Relaxed structures: GaN/In0.125Al0.4375Ga0.4375N on GaN(0001)

Each layer is strained to the substrate's lattice, and an alloy is one quasirandom cell.

A superlattice of the two layers (Al9Ga36In3N48), relaxed in r2SCAN:
96
Lattice="6.364 0 0 -3.182 5.5114 0 0 0 31.0636" pbc="T T T"
N 1.589 4.586 0.594
N -0.01 1.833 0.687
N 3.195 1.83 0.694
N -1.587 4.569 0.667
Ga 1.592 0.904 1.286
Ga 4.775 0.896 1.308
Ga 0.01 3.671 1.301
Ga 3.175 3.673 1.295
N 1.591 0.909 3.243
N 3.178 3.671 3.247
N 4.775 0.904 3.255
N 0.006 3.67 3.25
Ga 0.003 1.829 3.881
Ga 3.181 1.83 3.878
Ga -1.59 4.586 3.881
Ga 1.592 4.585 3.897
N 0 1.832 5.834
N 3.182 1.833 5.832
N -1.591 4.587 5.834
N 1.591 4.587 5.845
Ga 1.592 0.914 6.47
Ga 4.773 0.916 6.472
Ga -0.002 3.668 6.473
Ga 3.184 3.668 6.473
N 1.591 0.917 8.423
N 4.772 0.919 8.425
N -0.002 3.672 8.425
N 3.183 3.671 8.426
Ga 0.001 1.835 9.062
Ga 3.18 1.835 9.065
Ga -1.592 4.593 9.062
Ga 1.591 4.592 9.055
N 0.002 1.836 11.016
N 3.179 1.837 11.021
N -1.592 4.597 11.016
N 1.591 4.594 11.004
Ga 4.774 0.915 11.648
Ga 0.003 3.678 11.642
Ga 3.178 3.68 11.646
Ga 1.589 0.919 11.667
N 1.588 0.919 13.634
N 4.776 0.911 13.598
N 0.007 3.681 13.587
N 3.174 3.685 13.596
Ga -0.017 1.855 14.238
Ga 3.198 1.851 14.225
Ga -1.588 4.573 14.238
Ga 1.587 4.593 14.259
N -0.092 1.94 16.18
N 3.281 1.9 16.154
N -1.553 4.466 16.18
N 1.556 4.574 16.232
Ga 4.776 0.929 16.846
In 1.592 0.922 16.868
Al -0.006 3.675 16.853
Ga 3.19 3.678 16.856
N 4.773 0.888 18.81
N 0.032 3.701 18.778
N 3.154 3.699 18.829
N 1.596 0.925 18.976
Al 1.589 4.603 19.425
Ga 3.206 1.85 19.489
Ga -0.02 1.854 19.471
Ga -1.586 4.581 19.493
N 1.625 4.631 21.325
N -0.016 1.807 21.413
N 3.196 1.844 21.439
N -1.625 4.615 21.455
Al 4.773 0.917 22.004
Al 1.588 0.95 21.992
Ga 0.027 3.68 21.983
Al 3.154 3.678 21.975
N 3.071 3.598 23.839
N 4.774 0.951 23.91
N 1.584 1.066 23.888
N 0.101 3.595 23.897
Al -0.008 1.851 24.525
Al 3.183 1.856 24.496
In -1.603 4.586 24.565
Ga 1.591 4.592 24.571
N -0.093 1.938 26.422
N 3.28 1.9 26.386
N 1.556 4.572 26.548
N -1.559 4.471 26.671
Ga 4.774 0.936 27.135
In 1.594 0.965 27.201
Al 0.007 3.653 27.188
Ga 3.172 3.653 27.197
N 4.775 0.873 29.123
N 0.05 3.667 29.101
N 3.142 3.669 29.161
N 1.596 0.913 29.305
Ga -0.017 1.836 29.809
Ga 3.206 1.831 29.82
Ga -1.58 4.553 29.777
Al 1.588 4.58 29.752
